Relaxed structures from a DFT study of an adlayer of C6H6 on Mo(111)

They can include metastable forms and reference structures, such as a clean host or a free molecule. Learned potentials proposed many of the starting structures, and made any amorphous part.

A slab (C6H6Mo84), relaxed in rev-vdW-DF2 with the first 42 atoms held:
96
Lattice="11.7814 0 0 -5.8907 10.203 0 0 0 27.5" pbc="T T F"
Mo 9.257 0.486 6
Mo 1.683 1.943 6
Mo 5.891 3.401 6
Mo -1.683 4.859 6
Mo 2.525 6.316 6
Mo 6.732 7.774 6
Mo -0.841 9.231 6
Mo 6.732 0.972 6.909
Mo -0.841 2.429 6.909
Mo 3.366 3.887 6.909
Mo 7.574 5.344 6.909
Mo 0 6.802 6.909
Mo 4.208 8.26 6.909
Mo -3.366 9.717 6.909
Mo 0 0 7.818
Mo 4.208 1.458 7.818
Mo 8.415 2.915 7.818
Mo 0.842 4.373 7.818
Mo 5.049 5.83 7.818
Mo -2.525 7.288 7.818
Mo 1.683 8.745 7.818
Mo 9.257 0.486 8.727
Mo 1.683 1.943 8.727
Mo 5.891 3.401 8.727
Mo -1.683 4.859 8.727
Mo 2.525 6.316 8.727
Mo 6.732 7.774 8.727
Mo -0.841 9.231 8.727
Mo 6.732 0.972 9.636
Mo -0.841 2.429 9.636
Mo 3.366 3.887 9.636
Mo 7.574 5.344 9.636
Mo 0 6.802 9.636
Mo 4.208 8.26 9.636
Mo -3.366 9.717 9.636
Mo 0 0 10.545
Mo 4.208 1.458 10.545
Mo 8.415 2.915 10.545
Mo 0.842 4.373 10.545
Mo 5.049 5.83 10.545
Mo -2.525 7.288 10.545
Mo 1.683 8.745 10.545
Mo 9.257 0.482 11.467
Mo 1.679 1.942 11.464
Mo 5.89 3.403 11.464
Mo -1.684 4.858 11.455
Mo 2.528 6.317 11.465
Mo 6.729 7.777 11.467
Mo -0.839 9.231 11.464
Mo 6.733 0.964 12.391
Mo -0.844 2.427 12.403
Mo 3.369 3.886 12.391
Mo 7.574 5.341 12.402
Mo -0.001 6.796 12.402
Mo 4.207 8.254 12.389
Mo -3.372 9.713 12.39
Mo 11.766 0.02 13.309
Mo 4.202 1.455 13.292
Mo 8.411 2.913 13.274
Mo 0.838 4.369 13.274
Mo 5.067 5.826 13.31
Mo -2.528 7.29 13.273
Mo 1.666 8.726 13.308
Mo -1.691 4.856 14.168
Mo -0.862 9.215 14.249
Mo 9.239 0.486 14.263
Mo 1.673 1.96 14.254
Mo 5.901 3.394 14.253
Mo 2.521 6.306 14.258
Mo 6.732 7.779 14.263
Mo 6.706 0.95 15.013
Mo 3.386 3.88 15.013
Mo 4.201 8.254 15.013
Mo -3.385 9.742 15.015
Mo -0.855 2.449 15.123
Mo 7.591 5.337 15.12
Mo -0.019 6.779 15.119
Mo 4.202 1.448 15.744
Mo 8.399 2.893 15.766
Mo 0.854 4.375 15.765
Mo 5.01 5.843 15.759
Mo -2.545 7.303 15.762
Mo 1.706 8.764 15.756
Mo 5.882 10.165 15.758
C -1.963 3.427 17.528
C -0.581 3.912 17.528
C 8.718 4.371 17.53
C -0.314 5.339 17.527
C -2.794 5.81 17.533
C -1.427 6.291 17.53
H 9.655 2.49 18.078
H 0.132 3.285 18.081
H 7.817 4.066 18.08
H 0.577 5.665 18.081
H -3.524 6.421 18.081
H -1.239 7.226 18.076

A slab (C6H6Mo84), relaxed in rev-vdW-DF2 with the first 42 atoms held:
96
Lattice="11.7814 0 0 -5.8907 10.203 0 0 0 27.5" pbc="T T F"
Mo 9.257 0.486 6
Mo 1.683 1.943 6
Mo 5.891 3.401 6
Mo -1.683 4.859 6
Mo 2.525 6.316 6
Mo 6.732 7.774 6
Mo -0.841 9.231 6
Mo 6.732 0.972 6.909
Mo -0.841 2.429 6.909
Mo 3.366 3.887 6.909
Mo 7.574 5.344 6.909
Mo 0 6.802 6.909
Mo 4.208 8.26 6.909
Mo -3.366 9.717 6.909
Mo 0 0 7.818
Mo 4.208 1.458 7.818
Mo 8.415 2.915 7.818
Mo 0.842 4.373 7.818
Mo 5.049 5.83 7.818
Mo -2.525 7.288 7.818
Mo 1.683 8.745 7.818
Mo 9.257 0.486 8.727
Mo 1.683 1.943 8.727
Mo 5.891 3.401 8.727
Mo -1.683 4.859 8.727
Mo 2.525 6.316 8.727
Mo 6.732 7.774 8.727
Mo -0.841 9.231 8.727
Mo 6.732 0.972 9.636
Mo -0.841 2.429 9.636
Mo 3.366 3.887 9.636
Mo 7.574 5.344 9.636
Mo 0 6.802 9.636
Mo 4.208 8.26 9.636
Mo -3.366 9.717 9.636
Mo 0 0 10.545
Mo 4.208 1.458 10.545
Mo 8.415 2.915 10.545
Mo 0.842 4.373 10.545
Mo 5.049 5.83 10.545
Mo -2.525 7.288 10.545
Mo 1.683 8.745 10.545
Mo 9.254 0.481 11.472
Mo 1.683 1.944 11.463
Mo 5.89 3.4 11.464
Mo -1.68 4.86 11.463
Mo 2.523 6.323 11.473
Mo 6.731 7.775 11.463
Mo -0.837 9.23 11.472
Mo 6.731 0.962 12.407
Mo -0.844 2.422 12.393
Mo 3.362 3.886 12.395
Mo 7.573 5.342 12.387
Mo 0.002 6.802 12.409
Mo 4.203 8.258 12.406
Mo -3.363 9.716 12.393
Mo 4.21 1.457 13.289
Mo 8.4 2.905 13.288
Mo 0.834 4.379 13.288
Mo 5.042 5.842 13.288
Mo -2.516 7.283 13.292
Mo 1.678 8.743 13.32
Mo 5.885 10.198 13.288
Mo 9.233 0.459 14.252
Mo 1.678 1.944 14.287
Mo 5.873 3.416 14.262
Mo -1.699 4.841 14.263
Mo 2.511 6.342 14.259
Mo 6.748 7.777 14.264
Mo -0.817 9.223 14.257
Mo 6.721 0.982 15.045
Mo -0.867 2.415 15.011
Mo 3.359 3.908 15.015
Mo 7.567 5.341 15.012
Mo -0.015 6.787 15.05
Mo 4.218 8.257 15.042
Mo -3.349 9.707 15.014
Mo 0.026 0.018 15.73
Mo 4.164 1.476 15.73
Mo 8.402 2.934 15.73
Mo 0.83 4.332 15.728
Mo 5.065 5.822 15.732
Mo -2.553 7.273 15.736
Mo 1.675 8.747 16.042
C 2.541 7.624 17.95
C 3.082 8.936 17.948
C 2.216 10.056 17.95
H 6.037 0.533 17.994
H 8.525 0.862 17.954
H 0.719 6.426 17.992
H 3.204 6.757 17.953
C 1.138 7.434 17.95
H -0.811 8.418 17.954
C 0.272 8.559 17.95
H 4.164 9.077 17.988
C 0.809 9.868 17.952

A slab (C6H6Mo84), relaxed in rev-vdW-DF2 with the first 42 atoms held:
96
Lattice="11.7814 0 0 -5.8907 10.203 0 0 0 27.5" pbc="T T F"
Mo 9.257 0.486 6
Mo 1.683 1.943 6
Mo 5.891 3.401 6
Mo -1.683 4.859 6
Mo 2.525 6.316 6
Mo 6.732 7.774 6
Mo -0.841 9.231 6
Mo 6.732 0.972 6.909
Mo -0.841 2.429 6.909
Mo 3.366 3.887 6.909
Mo 7.574 5.344 6.909
Mo 0 6.802 6.909
Mo 4.208 8.26 6.909
Mo -3.366 9.717 6.909
Mo 0 0 7.818
Mo 4.208 1.458 7.818
Mo 8.415 2.915 7.818
Mo 0.842 4.373 7.818
Mo 5.049 5.83 7.818
Mo -2.525 7.288 7.818
Mo 1.683 8.745 7.818
Mo 9.257 0.486 8.727
Mo 1.683 1.943 8.727
Mo 5.891 3.401 8.727
Mo -1.683 4.859 8.727
Mo 2.525 6.316 8.727
Mo 6.732 7.774 8.727
Mo -0.841 9.231 8.727
Mo 6.732 0.972 9.636
Mo -0.841 2.429 9.636
Mo 3.366 3.887 9.636
Mo 7.574 5.344 9.636
Mo 0 6.802 9.636
Mo 4.208 8.26 9.636
Mo -3.366 9.717 9.636
Mo 0 0 10.545
Mo 4.208 1.458 10.545
Mo 8.415 2.915 10.545
Mo 0.842 4.373 10.545
Mo 5.049 5.83 10.545
Mo -2.525 7.288 10.545
Mo 1.683 8.745 10.545
Mo 9.258 0.485 11.467
Mo 1.685 1.946 11.469
Mo 5.888 3.4 11.465
Mo -1.684 4.861 11.471
Mo 2.525 6.32 11.472
Mo 6.734 7.775 11.459
Mo -0.842 9.229 11.47
Mo 6.733 0.96 12.392
Mo -0.833 2.432 12.395
Mo 3.361 3.88 12.395
Mo 7.575 5.342 12.388
Mo 0.004 6.796 12.368
Mo 4.2 8.257 12.386
Mo -3.366 9.708 12.392
Mo 11.777 0.005 13.29
Mo 4.203 1.461 13.3
Mo 8.408 2.908 13.291
Mo 0.823 4.41 13.287
Mo 5.05 5.826 13.29
Mo -2.507 7.284 13.306
Mo 1.664 8.721 13.304
Mo -1.675 4.842 14.226
Mo 2.522 6.285 14.223
Mo 6.718 7.776 14.249
Mo 9.25 0.478 14.264
Mo 1.67 1.97 14.273
Mo 5.892 3.398 14.271
Mo -0.851 9.225 14.253
Mo 6.727 0.949 15.025
Mo -0.844 2.433 15.029
Mo 3.369 3.886 15.036
Mo 7.583 5.348 15.019
Mo 4.188 8.245 15.008
Mo -3.379 9.702 15.022
Mo -0.047 6.813 15.146
Mo 4.199 1.443 15.741
Mo 8.387 2.884 15.737
Mo 5.082 5.846 15.74
Mo 5.875 10.193 15.739
Mo -2.635 7.313 15.803
Mo 1.714 8.755 15.793
Mo 0.883 4.293 15.867
C -0.768 6.72 17.29
C 0.471 7.519 17.44
C -0.665 5.307 17.641
H -1.592 4.739 17.727
H -1.682 7.237 17.714
H 0.32 8.587 17.697
C 1.675 6.882 17.864
C 0.54 4.726 18.072
C 1.753 5.489 18.053
H 2.548 7.498 18.108
H 2.677 5.043 18.421
H 0.532 3.714 18.493

A slab (C6H6Mo84), relaxed in rev-vdW-DF2 with the first 42 atoms held:
96
Lattice="11.7814 0 0 -5.8907 10.203 0 0 0 27.5" pbc="T T F"
Mo 9.257 0.486 6
Mo 1.683 1.943 6
Mo 5.891 3.401 6
Mo -1.683 4.859 6
Mo 2.525 6.316 6
Mo 6.732 7.774 6
Mo -0.841 9.231 6
Mo 6.732 0.972 6.909
Mo -0.841 2.429 6.909
Mo 3.366 3.887 6.909
Mo 7.574 5.344 6.909
Mo 0 6.802 6.909
Mo 4.208 8.26 6.909
Mo -3.366 9.717 6.909
Mo 0 0 7.818
Mo 4.208 1.458 7.818
Mo 8.415 2.915 7.818
Mo 0.842 4.373 7.818
Mo 5.049 5.83 7.818
Mo -2.525 7.288 7.818
Mo 1.683 8.745 7.818
Mo 9.257 0.486 8.727
Mo 1.683 1.943 8.727
Mo 5.891 3.401 8.727
Mo -1.683 4.859 8.727
Mo 2.525 6.316 8.727
Mo 6.732 7.774 8.727
Mo -0.841 9.231 8.727
Mo 6.732 0.972 9.636
Mo -0.841 2.429 9.636
Mo 3.366 3.887 9.636
Mo 7.574 5.344 9.636
Mo 0 6.802 9.636
Mo 4.208 8.26 9.636
Mo -3.366 9.717 9.636
Mo 0 0 10.545
Mo 4.208 1.458 10.545
Mo 8.415 2.915 10.545
Mo 0.842 4.373 10.545
Mo 5.049 5.83 10.545
Mo -2.525 7.288 10.545
Mo 1.683 8.745 10.545
Mo 9.26 0.487 11.465
Mo 1.68 1.947 11.467
Mo 5.894 3.401 11.464
Mo -1.683 4.855 11.467
Mo 2.521 6.316 11.464
Mo 6.731 7.776 11.464
Mo -0.842 9.231 11.455
Mo 6.731 0.966 12.401
Mo -0.843 2.424 12.389
Mo 3.36 3.884 12.39
Mo 7.575 5.337 12.392
Mo -0.002 6.8 12.402
Mo 4.21 8.259 12.391
Mo -3.366 9.714 12.402
Mo 4.205 1.46 13.272
Mo 8.399 2.896 13.308
Mo 0.826 4.394 13.309
Mo 5.044 5.829 13.292
Mo -2.528 7.286 13.274
Mo 1.68 8.743 13.274
Mo -5.873 10.199 13.309
Mo 5.871 3.386 14.249
Mo -0.849 9.23 14.168
Mo 9.254 0.476 14.258
Mo 1.682 1.95 14.263
Mo -1.701 4.86 14.264
Mo 2.515 6.333 14.255
Mo 6.743 7.767 14.253
Mo -0.848 2.424 15.013
Mo 3.347 3.913 15.015
Mo 7.549 5.324 15.014
Mo 4.227 8.253 15.013
Mo 6.713 0.95 15.117
Mo -0.014 6.823 15.122
Mo -3.349 9.711 15.118
Mo 5.045 5.823 15.743
Mo 11.743 0.013 15.758
Mo 4.187 1.473 15.762
Mo 8.438 2.935 15.755
Mo 0.832 4.336 15.757
Mo -2.539 7.269 15.768
Mo 1.694 8.75 15.765
C 5.303 0.466 17.53
C -1.115 7.803 17.532
C 0.265 8.293 17.532
C -2.218 8.744 17.533
C 0.529 9.72 17.528
C -1.952 10.183 17.536
H 3.204 0.59 18.08
H 5.488 1.402 18.074
H -1.276 6.864 18.079
H 0.981 7.668 18.083
H -3.119 8.436 18.081
H 1.42 10.05 18.078

A slab (C6H6Mo84), relaxed in rev-vdW-DF2 with the first 42 atoms held:
96
Lattice="11.7814 0 0 -5.8907 10.203 0 0 0 27.5" pbc="T T F"
Mo 9.257 0.486 6
Mo 1.683 1.943 6
Mo 5.891 3.401 6
Mo -1.683 4.859 6
Mo 2.525 6.316 6
Mo 6.732 7.774 6
Mo -0.841 9.231 6
Mo 6.732 0.972 6.909
Mo -0.841 2.429 6.909
Mo 3.366 3.887 6.909
Mo 7.574 5.344 6.909
Mo 0 6.802 6.909
Mo 4.208 8.26 6.909
Mo -3.366 9.717 6.909
Mo 0 0 7.818
Mo 4.208 1.458 7.818
Mo 8.415 2.915 7.818
Mo 0.842 4.373 7.818
Mo 5.049 5.83 7.818
Mo -2.525 7.288 7.818
Mo 1.683 8.745 7.818
Mo 9.257 0.486 8.727
Mo 1.683 1.943 8.727
Mo 5.891 3.401 8.727
Mo -1.683 4.859 8.727
Mo 2.525 6.316 8.727
Mo 6.732 7.774 8.727
Mo -0.841 9.231 8.727
Mo 6.732 0.972 9.636
Mo -0.841 2.429 9.636
Mo 3.366 3.887 9.636
Mo 7.574 5.344 9.636
Mo 0 6.802 9.636
Mo 4.208 8.26 9.636
Mo -3.366 9.717 9.636
Mo 0 0 10.545
Mo 4.208 1.458 10.545
Mo 8.415 2.915 10.545
Mo 0.842 4.373 10.545
Mo 5.049 5.83 10.545
Mo -2.525 7.288 10.545
Mo 1.683 8.745 10.545
Mo 9.261 0.486 11.465
Mo 1.686 1.945 11.47
Mo 5.888 3.398 11.47
Mo -1.684 4.862 11.46
Mo 2.522 6.314 11.47
Mo 6.733 7.771 11.469
Mo -0.845 9.233 11.463
Mo 6.73 0.968 12.388
Mo -0.837 2.431 12.39
Mo 3.369 3.882 12.367
Mo 7.564 5.345 12.393
Mo -0.003 6.794 12.386
Mo 4.21 8.249 12.396
Mo -3.362 9.72 12.397
Mo 4.199 1.48 13.304
Mo 8.416 2.915 13.287
Mo 0.86 4.367 13.307
Mo 5.017 5.796 13.285
Mo -2.533 7.289 13.292
Mo 1.677 8.752 13.291
Mo 5.887 10.195 13.297
Mo 5.892 3.421 14.222
Mo 2.537 6.325 14.219
Mo 9.261 0.487 14.272
Mo 1.677 1.947 14.26
Mo -1.694 4.868 14.255
Mo 6.707 7.745 14.272
Mo -0.846 9.231 14.267
Mo 6.724 0.987 15.013
Mo -0.842 2.443 15.025
Mo 7.566 5.341 15.027
Mo 0.004 6.789 15.016
Mo 4.196 8.248 15.03
Mo -3.367 9.727 15.023
Mo 3.318 3.883 15.153
Mo 8.435 2.905 15.736
Mo -2.523 7.292 15.741
Mo 1.652 8.771 15.736
Mo 5.886 10.193 15.737
Mo 4.232 1.423 15.789
Mo 0.73 4.387 15.802
Mo 5.103 5.884 15.87
C 2.678 4.237 17.294
C 3.547 3.044 17.439
C 3.283 5.517 17.648
H 3.022 2.104 17.704
H 1.64 4.083 17.716
H 2.623 6.382 17.731
C 4.899 3.208 17.863
H 5.495 2.319 18.101
C 5.473 4.478 18.054
C 4.616 5.628 18.076
H 6.496 4.56 18.422
H 4.973 6.574 18.495

A slab (C12H12Mo84), relaxed in rev-vdW-DF2 with the first 42 atoms held:
108
Lattice="11.7814 0 0 -5.8907 10.203 0 0 0 27.5" pbc="T T F"
Mo 9.257 0.486 6
Mo 1.683 1.943 6
Mo 5.891 3.401 6
Mo -1.683 4.859 6
Mo 2.525 6.316 6
Mo 6.732 7.774 6
Mo -0.841 9.231 6
Mo 6.732 0.972 6.909
Mo -0.841 2.429 6.909
Mo 3.366 3.887 6.909
Mo 7.574 5.344 6.909
Mo 0 6.802 6.909
Mo 4.208 8.26 6.909
Mo -3.366 9.717 6.909
Mo 0 0 7.818
Mo 4.208 1.458 7.818
Mo 8.415 2.915 7.818
Mo 0.842 4.373 7.818
Mo 5.049 5.83 7.818
Mo -2.525 7.288 7.818
Mo 1.683 8.745 7.818
Mo 9.257 0.486 8.727
Mo 1.683 1.943 8.727
Mo 5.891 3.401 8.727
Mo -1.683 4.859 8.727
Mo 2.525 6.316 8.727
Mo 6.732 7.774 8.727
Mo -0.841 9.231 8.727
Mo 6.732 0.972 9.636
Mo -0.841 2.429 9.636
Mo 3.366 3.887 9.636
Mo 7.574 5.344 9.636
Mo 0 6.802 9.636
Mo 4.208 8.26 9.636
Mo -3.366 9.717 9.636
Mo 0 0 10.545
Mo 4.208 1.458 10.545
Mo 8.415 2.915 10.545
Mo 0.842 4.373 10.545
Mo 5.049 5.83 10.545
Mo -2.525 7.288 10.545
Mo 1.683 8.745 10.545
Mo 9.255 0.482 11.465
Mo 1.682 1.949 11.462
Mo 5.893 3.399 11.455
Mo -1.675 4.86 11.474
Mo 2.519 6.315 11.476
Mo 6.731 7.773 11.457
Mo -0.844 9.223 11.472
Mo 6.735 0.959 12.395
Mo -0.832 2.434 12.384
Mo 3.366 3.886 12.393
Mo 7.579 5.342 12.393
Mo 0.008 6.796 12.371
Mo 4.193 8.26 12.377
Mo -3.369 9.705 12.373
Mo 11.772 0.001 13.294
Mo 4.206 1.458 13.276
Mo 8.416 2.902 13.275
Mo 0.859 4.395 13.329
Mo 5.046 5.827 13.271
Mo -2.524 7.262 13.32
Mo 1.646 8.736 13.311
Mo 5.899 3.394 14.148
Mo 9.232 0.483 14.228
Mo 1.694 1.945 14.212
Mo -1.683 4.851 14.218
Mo 2.529 6.331 14.214
Mo 6.701 7.767 14.206
Mo -0.851 9.23 14.196
Mo -0.807 2.429 15.014
Mo 4.187 8.28 15.01
Mo -3.398 9.687 15.002
Mo 6.715 0.976 15.136
Mo 3.393 3.884 15.115
Mo 7.559 5.33 15.114
Mo -0.052 6.805 15.141
Mo 5.888 10.194 15.747
Mo 4.168 1.444 15.753
Mo 8.431 2.897 15.756
Mo 0.868 4.335 15.835
Mo 5.063 5.839 15.758
Mo -2.659 7.323 15.819
Mo 1.753 8.752 15.875
C -0.741 7.027 17.26
C -0.044 5.743 17.427
C 5.596 1.94 17.507
C 6.988 2.406 17.515
C 4.508 2.909 17.512
C 7.276 3.829 17.526
C 4.806 4.343 17.521
C 6.179 4.801 17.528
C 0.055 8.219 17.527
H -0.706 4.863 17.551
H -0.493 9.16 17.592
H -1.793 7.055 17.7
C 1.264 5.693 18.036
H 5.416 1.031 18.098
H 7.686 1.771 18.077
H 3.612 2.619 18.078
H 8.167 4.136 18.092
H 4.084 4.964 18.067
H 6.379 5.727 18.084
C 1.373 8.134 18.071
C 1.974 6.865 18.298
H 1.645 4.738 18.419
H 1.824 9.027 18.524
H 2.961 6.827 18.761

A slab (C12H12Mo84), relaxed in rev-vdW-DF2 with the first 42 atoms held:
108
Lattice="11.7814 0 0 -5.8907 10.203 0 0 0 27.5" pbc="T T F"
Mo 9.257 0.486 6
Mo 1.683 1.943 6
Mo 5.891 3.401 6
Mo -1.683 4.859 6
Mo 2.525 6.316 6
Mo 6.732 7.774 6
Mo -0.841 9.231 6
Mo 6.732 0.972 6.909
Mo -0.841 2.429 6.909
Mo 3.366 3.887 6.909
Mo 7.574 5.344 6.909
Mo 0 6.802 6.909
Mo 4.208 8.26 6.909
Mo -3.366 9.717 6.909
Mo 0 0 7.818
Mo 4.208 1.458 7.818
Mo 8.415 2.915 7.818
Mo 0.842 4.373 7.818
Mo 5.049 5.83 7.818
Mo -2.525 7.288 7.818
Mo 1.683 8.745 7.818
Mo 9.257 0.486 8.727
Mo 1.683 1.943 8.727
Mo 5.891 3.401 8.727
Mo -1.683 4.859 8.727
Mo 2.525 6.316 8.727
Mo 6.732 7.774 8.727
Mo -0.841 9.231 8.727
Mo 6.732 0.972 9.636
Mo -0.841 2.429 9.636
Mo 3.366 3.887 9.636
Mo 7.574 5.344 9.636
Mo 0 6.802 9.636
Mo 4.208 8.26 9.636
Mo -3.366 9.717 9.636
Mo 0 0 10.545
Mo 4.208 1.458 10.545
Mo 8.415 2.915 10.545
Mo 0.842 4.373 10.545
Mo 5.049 5.83 10.545
Mo -2.525 7.288 10.545
Mo 1.683 8.745 10.545
Mo 9.254 0.484 11.465
Mo 1.685 1.94 11.472
Mo 5.886 3.398 11.472
Mo -1.683 4.858 11.455
Mo 2.527 6.314 11.464
Mo 6.732 7.777 11.464
Mo -0.841 9.237 11.471
Mo 6.731 0.966 12.397
Mo -0.84 2.428 12.398
Mo 3.369 3.881 12.397
Mo 7.574 5.336 12.398
Mo -0.002 6.799 12.398
Mo 4.207 8.254 12.373
Mo -3.368 9.716 12.398
Mo -0.002 0.018 13.31
Mo 4.202 1.454 13.323
Mo 8.409 2.908 13.272
Mo 0.846 4.366 13.271
Mo 5.06 5.818 13.31
Mo -2.529 7.295 13.268
Mo 1.663 8.735 13.307
Mo 9.258 0.492 14.23
Mo 1.71 1.948 14.232
Mo 5.879 3.367 14.222
Mo -1.689 4.857 14.158
Mo 2.506 6.317 14.224
Mo 6.728 7.76 14.226
Mo -0.867 9.248 14.225
Mo 6.73 0.947 15.035
Mo 3.38 3.897 15.035
Mo 4.2 8.255 14.998
Mo -3.395 9.723 15.039
Mo -0.837 2.444 15.115
Mo 7.579 5.324 15.111
Mo -0.025 6.793 15.115
Mo 0.833 4.391 15.749
Mo 5.007 5.872 15.745
Mo -2.553 7.274 15.747
Mo 1.727 8.752 15.743
Mo 5.861 10.149 15.747
Mo 8.425 2.904 15.753
Mo 4.201 1.454 16.041
C -1.951 3.425 17.531
C -0.571 3.92 17.528
C 8.723 4.362 17.533
C -0.312 5.35 17.524
C -2.8 5.806 17.53
C -1.434 6.297 17.527
C 3.547 0.196 17.939
C 4.962 0.261 17.938
H 1.695 1.342 17.915
C 2.785 1.394 17.935
C 5.618 1.52 17.938
C 3.436 2.652 17.938
C 4.855 2.713 17.936
H 5.355 3.683 17.916
H -0.338 9.545 17.92
H 6.71 1.557 17.976
H 2.859 3.579 17.976
H -2.857 9.435 17.978
H 9.676 2.488 18.083
H 0.136 3.304 18.101
H 7.833 4.057 18.102
H 0.572 5.683 18.085
H -3.531 6.406 18.088
H -1.253 7.218 18.099

A slab (C12H12Mo84), relaxed in rev-vdW-DF2 with the first 42 atoms held:
108
Lattice="11.7814 0 0 -5.8907 10.203 0 0 0 27.5" pbc="T T F"
Mo 9.257 0.486 6
Mo 1.683 1.943 6
Mo 5.891 3.401 6
Mo -1.683 4.859 6
Mo 2.525 6.316 6
Mo 6.732 7.774 6
Mo -0.841 9.231 6
Mo 6.732 0.972 6.909
Mo -0.841 2.429 6.909
Mo 3.366 3.887 6.909
Mo 7.574 5.344 6.909
Mo 0 6.802 6.909
Mo 4.208 8.26 6.909
Mo -3.366 9.717 6.909
Mo 0 0 7.818
Mo 4.208 1.458 7.818
Mo 8.415 2.915 7.818
Mo 0.842 4.373 7.818
Mo 5.049 5.83 7.818
Mo -2.525 7.288 7.818
Mo 1.683 8.745 7.818
Mo 9.257 0.486 8.727
Mo 1.683 1.943 8.727
Mo 5.891 3.401 8.727
Mo -1.683 4.859 8.727
Mo 2.525 6.316 8.727
Mo 6.732 7.774 8.727
Mo -0.841 9.231 8.727
Mo 6.732 0.972 9.636
Mo -0.841 2.429 9.636
Mo 3.366 3.887 9.636
Mo 7.574 5.344 9.636
Mo 0 6.802 9.636
Mo 4.208 8.26 9.636
Mo -3.366 9.717 9.636
Mo 0 0 10.545
Mo 4.208 1.458 10.545
Mo 8.415 2.915 10.545
Mo 0.842 4.373 10.545
Mo 5.049 5.83 10.545
Mo -2.525 7.288 10.545
Mo 1.683 8.745 10.545
Mo 9.254 0.481 11.467
Mo 1.681 1.948 11.462
Mo 5.894 3.398 11.456
Mo -1.675 4.859 11.472
Mo 2.519 6.315 11.474
Mo 6.733 7.774 11.458
Mo -0.844 9.224 11.474
Mo 6.734 0.959 12.396
Mo -0.833 2.432 12.385
Mo 3.368 3.886 12.392
Mo 7.581 5.344 12.394
Mo 0.004 6.798 12.366
Mo 4.194 8.262 12.382
Mo -3.368 9.707 12.375
Mo 11.772 0 13.297
Mo 4.205 1.46 13.277
Mo 8.415 2.902 13.276
Mo 0.857 4.393 13.325
Mo 5.048 5.83 13.269
Mo -2.524 7.263 13.322
Mo 1.645 8.735 13.309
Mo 5.897 3.399 14.149
Mo 9.225 0.47 14.234
Mo 1.695 1.946 14.217
Mo -1.683 4.851 14.225
Mo 2.525 6.343 14.205
Mo 6.706 7.765 14.207
Mo -0.844 9.239 14.199
Mo -0.811 2.425 15.013
Mo 4.192 8.282 15.017
Mo -3.391 9.69 15.004
Mo 6.713 0.983 15.143
Mo 3.384 3.892 15.107
Mo 7.556 5.332 15.118
Mo -0.054 6.803 15.137
Mo -5.888 10.199 15.749
Mo 4.167 1.467 15.757
Mo 8.437 2.903 15.753
Mo 0.849 4.346 15.812
Mo 5.061 5.838 15.757
Mo -2.638 7.321 15.812
Mo 1.733 8.769 15.891
C -0.714 7.112 17.271
C 0.11 5.896 17.432
C 5.604 1.962 17.512
C 6.999 2.418 17.514
C 4.523 2.935 17.524
C 7.298 3.84 17.521
C 4.831 4.367 17.535
C 6.206 4.819 17.526
H -0.458 4.964 17.644
C -0.059 8.377 17.596
H -1.758 7.009 17.707
H -0.698 9.257 17.652
C 1.443 6.002 17.942
H 5.421 1.052 18.101
H 7.694 1.782 18.079
H 3.626 2.65 18.09
H 8.19 4.142 18.088
H 4.126 4.994 18.097
H 6.415 5.746 18.076
C 1.262 8.437 18.089
H 1.975 5.085 18.221
C 2.053 7.245 18.161
H 1.638 9.37 18.525
H 3.07 7.3 18.552
